Relaxed crystal structures

RbSr2BiO5 (Pnma), relaxed in r2SCAN:
{"group": "Pnma", "cell": {"a": 13.31, "b": 6.146, "c": 7.773}, "sites": [["Rb", "4c", 0.8923, 0.25, 0.9286], ["Sr", "4c", 0.2977, 0.25, 0.1153], ["Sr", "4c", 0.0741, 0.25, 0.3699], ["Bi", "4c", 0.6487, 0.25, 0.697], ["O", "8d", 0.4325, 0.9781, 0.1619], ["O", "8d", 0.2379, 0.5157, 0.3403], ["O", "4c", 0.0987, 0.25, 0.0486]]}

BiInO4 (P2/c), relaxed in r2SCANh:
{"group": "P2/c", "cell": {"a": 4.922, "b": 5.854, "c": 5.369, "beta": 91.67}, "sites": [["Bi", "2e", 0, 0.1735, 0.25], ["In", "2f", 0.5, 0.6719, 0.25], ["O", "4g", 0.2263, 0.9002, 0.4297], ["O", "4g", 0.2663, 0.3946, 0.4169]]}
